Relaxed point defects in SrO2 (I4/mmm)

Each is one defect in a periodic cell, named by the atoms that it adds and removes. Nearby atoms may have rearranged, and its site needn't be the most stable one. Unless it was free, the lattice is the bulk crystal's, which may come from another functional.

One Sr vacancy (O32Sr15, charge -2), loosely relaxed in r2SCAN+rVV10:
47
Lattice="0 -7.0478 -6.6255 -7.0478 0 -6.6255 7.0478 0 -6.6255" pbc="T T T"
O -0.005 -7.016 -17.282
Sr -1.724 -5.312 -16.563
O -3.455 -6.972 -15.828
O 3.477 -6.986 -15.835
O 0.002 -3.598 -15.83
O 1.917 -5.437 -13.986
O -1.606 -5.136 -13.99
Sr -0.003 -3.325 -13.275
O -1.906 -5.441 -12.55
O -5.222 -5.176 -12.509
O 5.174 -5.221 -12.508
O 1.619 -5.139 -12.543
O -1.827 -1.873 -12.505
O 1.877 -1.839 -12.506
O -0.011 -7.011 -10.747
O -3.468 -3.666 -10.683
O 3.591 -3.652 -10.682
O 0.02 -3.553 -10.695
Sr -5.294 -5.296 -9.96
Sr 1.741 -1.737 -9.981
Sr -1.73 -5.32 -9.906
Sr 1.758 -5.295 -9.934
Sr -1.75 -1.753 -9.947
O -0.038 -3.492 -9.201
O -3.573 -3.39 -9.216
O 3.453 -3.397 -9.214
O 0.014 -0.049 -9.152
O -1.834 -5.176 -7.379
O 1.881 -5.223 -7.378
O -5.216 -1.88 -7.377
O 5.181 -1.825 -7.374
O 1.618 -1.909 -7.341
O -1.91 -1.61 -7.347
Sr 0.008 -3.731 -6.65
Sr -3.519 -3.523 -6.633
Sr 3.526 -3.529 -6.641
Sr -3.724 0 -6.624
Sr -0.001 -0.003 -6.635
Sr 3.722 -0.006 -6.627
O -1.606 -1.918 -5.908
O 1.911 -1.618 -5.897
O 0.028 -3.45 -4.068
O -3.474 -0.08 -4.071
O 3.468 -0.058 -4.062
Sr -1.758 -1.756 -3.303
Sr 1.733 -1.737 -3.32
O 0.016 -0.037 -2.616

One interstitial Sr atom (O32Sr17, charge +2), loosely relaxed in r2SCAN+rVV10:
49
Lattice="0 -7.0478 -6.6255 -7.0478 0 -6.6255 7.0478 0 -6.6255" pbc="T T T"
O 0.016 -7.035 -17.209
O -0.01 -3.532 -15.879
O -3.518 -6.814 -15.729
O 0.001 -6.832 -15.725
O 1.994 -5.272 -14.093
O -1.736 -5.038 -13.59
Sr 0.351 -3.519 -13.611
Sr -3.564 -7.045 -13.22
Sr 0.038 -7.035 -13.219
Sr 3.585 -3.526 -13.16
Sr 0.04 -0.005 -13.214
O -5.296 -5.299 -12.613
O 1.757 -5.293 -12.612
O 1.771 -1.753 -12.608
O 5.282 -5.289 -12.468
O -1.774 -5.756 -12.257
O -1.743 -1.292 -12.258
Sr -1.761 -3.525 -11.59
O -3.993 -3.535 -10.929
O 0.47 -3.504 -10.927
O 3.522 -3.528 -10.725
O 0.014 -7.039 -10.576
Sr -5.282 -5.318 -9.976
Sr 1.748 -5.311 -9.98
Sr 5.284 -5.231 -10.026
Sr 1.757 -1.725 -9.978
Sr -1.765 -5.639 -9.578
O -0.246 -3.551 -9.594
O -3.277 -3.503 -9.596
Sr -1.754 -1.408 -9.583
O 3.532 -3.519 -9.256
O 3.524 -0.215 -9.1
O 1.546 -5.283 -7.471
O -5.073 -1.768 -7.467
O 1.527 -1.774 -7.469
O -1.755 -5.277 -7.31
O -1.768 -1.768 -7.31
Sr 3.178 -3.529 -6.99
O 5.262 -2.009 -6.965
Sr 3.487 -0.007 -6.596
Sr -0.065 -3.524 -6.534
O 1.765 -1.753 -5.988
O -1.758 -1.759 -5.842
O 0.001 -3.52 -4.097
O -3.54 -0.007 -3.958
O 3.512 0 -3.959
Sr -1.762 -1.818 -3.401
Sr 1.771 -1.728 -3.344
O -0.012 -0.233 -2.47

One interstitial O atom (O33Sr16, charge -2), loosely relaxed in r2SCAN+rVV10:
49
Lattice="0 -7.0478 -6.6255 -7.0478 0 -6.6255 7.0478 0 -6.6255" pbc="T T T"
Sr -1.789 -5.34 -16.576
Sr 1.671 -5.346 -16.559
O -3.601 -7.044 -15.876
O 3.465 -7.013 -15.857
O 0.042 -3.5 -15.83
O -1.789 -5.275 -14.029
O 1.691 -5.223 -14.05
Sr 3.515 -6.846 -13.395
Sr -0.06 -3.522 -13.311
Sr -3.467 -3.491 -13.171
O -1.756 -5.903 -12.676
O 1.732 -5.263 -12.557
O 5.257 -5.151 -12.553
O 1.725 -1.79 -12.546
O -5.244 -5.455 -12.423
O -1.663 -3.517 -11.737
O 3.506 -7.039 -10.747
O 3.44 -3.543 -10.703
O 0.028 -0.026 -10.723
O -4.064 -3.536 -10.639
Sr -1.824 -5.229 -10.246
Sr -1.803 -1.822 -10.203
O 0.014 -3.529 -10.139
Sr 1.758 -5.29 -9.994
Sr 1.791 -1.764 -9.911
O -0.071 -6.954 -9.255
O -3.462 -3.506 -9.272
O 3.739 -3.519 -9.229
O -0.082 -0.063 -9.234
O 0.723 -3.525 -8.807
O -1.725 -5.236 -7.43
O -5.322 -1.783 -7.418
O -1.714 -1.812 -7.433
O 5.33 -1.746 -7.395
O 1.844 -5.256 -7.28
O 2.028 -1.589 -7.323
Sr 0.051 -6.979 -6.755
Sr 0.061 -0.116 -6.769
Sr -3.533 -3.493 -6.714
Sr -3.579 -0.092 -6.742
Sr 0.015 -3.576 -6.543
O 5.228 -1.138 -6.035
O -1.818 -1.874 -5.932
O 1.654 -1.836 -5.894
O -0.174 -3.545 -4.054
O -3.524 -0.053 -4.095
O 0.04 -0.016 -4.118
Sr -1.771 -1.707 -3.318
Sr 1.694 -1.699 -3.311

One interstitial O atom (O33Sr16, charge -1, atomic moments summing to 0.9 μB), loosely relaxed in r2SCAN+rVV10:
49
Lattice="0 -7.0478 -6.6255 -7.0478 0 -6.6255 7.0478 0 -6.6255" pbc="T T T"
Sr 1.676 -5.36 -16.572
O -3.571 -7.044 -15.867
O 3.488 -7.006 -15.862
O 0.038 -3.515 -15.853
O -1.808 -5.268 -14.031
O 1.728 -5.271 -14.046
Sr 0 -3.533 -13.378
Sr 3.526 -6.914 -13.336
O -1.711 -5.697 -12.614
O 1.746 -5.266 -12.55
O -1.81 -1.36 -12.621
O -5.227 -5.386 -12.468
O 5.284 -5.213 -12.542
O 1.714 -1.785 -12.55
O -1.703 -3.448 -11.848
O 3.44 -3.551 -10.72
O 0.011 -0.034 -10.719
O -4.005 -3.575 -10.603
O 0.027 -3.528 -10.245
Sr -1.824 -5.226 -10.125
Sr 1.753 -5.301 -9.976
Sr 5.251 -5.315 -9.97
Sr -1.775 -1.794 -10.039
Sr 1.791 -1.758 -9.945
O -0.091 -6.956 -9.247
O -3.434 -3.49 -9.223
O 3.692 -3.507 -9.243
O -0.081 -0.046 -9.228
O 0.592 -3.518 -8.859
O -1.751 -5.26 -7.419
O -5.291 -1.76 -7.421
O -1.714 -1.798 -7.414
O 5.341 -1.728 -7.42
O 1.957 -1.596 -7.357
O 1.791 -5.314 -7.336
Sr 0.034 -7.008 -6.702
Sr -3.534 -3.511 -6.686
Sr 3.495 -3.496 -6.65
Sr -3.552 -0.052 -6.698
Sr 0.055 -0.072 -6.719
Sr 0.001 -3.573 -6.571
O -1.812 -1.826 -5.918
O 1.658 -1.824 -5.906
O -0.141 -3.539 -4.077
O -3.516 -0.027 -4.102
O 0.038 -0.009 -4.109
O 3.53 -0.02 -4.112
Sr -1.768 -1.724 -3.336
Sr 1.721 -1.72 -3.326

Sr in place of one O atom (O31Sr17, charge +2), relaxed in r2SCAN+rVV10:
48
Lattice="0 -7.0478 -6.6255 -7.0478 0 -6.6255 7.0478 0 -6.6255" pbc="T T T"
Sr 1.76 -5.272 -16.382
Sr -1.832 -5.204 -16.223
O -3.686 -7.033 -15.843
O 3.616 -7.033 -15.766
O -0.007 -3.4 -15.772
O 1.767 -5.306 -13.962
O -1.79 -5.221 -13.908
Sr -0.005 -7.028 -13.408
Sr 3.575 -3.586 -13.199
Sr 0.009 -3.512 -13.22
Sr -3.583 -3.57 -13.126
O 5.38 -5.497 -12.573
O -5.537 -5.46 -12.505
O 1.826 -5.19 -12.492
O -1.948 -1.96 -12.459
O 1.406 -1.47 -12.529
O -1.82 -5.337 -12.447
Sr -0.476 -0.305 -11.538
O 0.3 -6.772 -11.009
O -3.53 -3.536 -10.6
O 3.518 -3.515 -10.618
O -0.065 -3.188 -10.62
Sr -1.788 -5.287 -10.063
Sr 1.821 -5.187 -10.076
Sr 5.192 -1.831 -9.916
Sr 1.795 -1.789 -9.682
Sr -1.911 -1.921 -9.482
O -0.034 -0.002 -9.348
O -0.017 -3.684 -9.194
O -3.675 -3.541 -9.113
O 3.504 -3.488 -9.118
Sr 0.235 -6.884 -7.518
O -1.688 -5.177 -7.417
O 1.91 -5.217 -7.321
O -5.167 -1.818 -7.287
O 1.777 -1.82 -7.325
O -1.763 -1.736 -7.195
O 5.52 -1.485 -7.191
Sr 3.492 -0.017 -6.631
Sr -0.005 -3.522 -6.5
Sr -3.543 -0.027 -6.449
O 1.724 -1.759 -5.858
O -1.791 -1.813 -5.73
O -0.045 -3.69 -3.987
O 3.9 -0.054 -4.005
O -3.674 -0.026 -3.984
Sr 1.753 -1.781 -3.476
O -0.123 -0.119 -3.049

O in place of one Sr atom (O33Sr15, charge -2), loosely relaxed in r2SCAN+rVV10:
48
Lattice="0 -7.0478 -6.6255 -7.0478 0 -6.6255 7.0478 0 -6.6255" pbc="T T T"
O 0.019 -7.046 -17.243
Sr -1.787 -5.328 -16.551
Sr 1.704 -5.334 -16.492
O -3.491 -6.971 -15.813
O -0.018 -3.625 -15.796
O 1.871 -5.44 -14.001
O -1.616 -5.131 -13.954
Sr -0.003 -3.343 -13.254
Sr 3.51 -3.546 -13.219
Sr -3.423 -3.426 -13.137
O 1.618 -5.182 -12.552
O -1.965 -5.47 -12.531
O 5.16 -5.257 -12.493
O 1.84 -1.859 -12.485
O -1.752 -1.795 -12.48
O -5.154 -5.074 -12.315
O -0.151 -3.597 -10.681
O -3.639 -3.652 -10.615
O 3.397 -3.64 -10.643
Sr 1.682 -5.373 -10.084
Sr -1.782 -5.362 -9.888
Sr -5.34 -1.782 -9.886
Sr 1.728 -1.793 -9.918
Sr 5.222 -1.827 -9.949
Sr -1.754 -1.74 -9.929
O 0.052 -3.5 -9.199
O 3.532 -3.531 -9.154
O -3.406 -3.399 -9.161
O 3.413 -0.046 -9.182
O -0.041 -0.045 -9.113
O 1.113 -5.99 -7.737
O -1.915 -5.178 -7.364
O -5.221 -1.96 -7.355
O 5.216 -1.796 -7.351
O 1.605 -1.965 -7.306
O -1.964 -1.624 -7.324
O 2.026 -5.059 -7.173
Sr -0.036 -3.79 -6.641
Sr -3.786 -0.047 -6.623
Sr -0.05 -0.045 -6.631
Sr 3.708 -0.004 -6.619
O -1.623 -1.987 -5.906
O 1.914 -1.589 -5.883
O -0.026 -0.01 -4.184
O -0.051 -3.486 -4.035
O -3.493 -0.073 -4.047
O 3.46 -0.117 -4.045
O -0.175 -0.185 -2.706
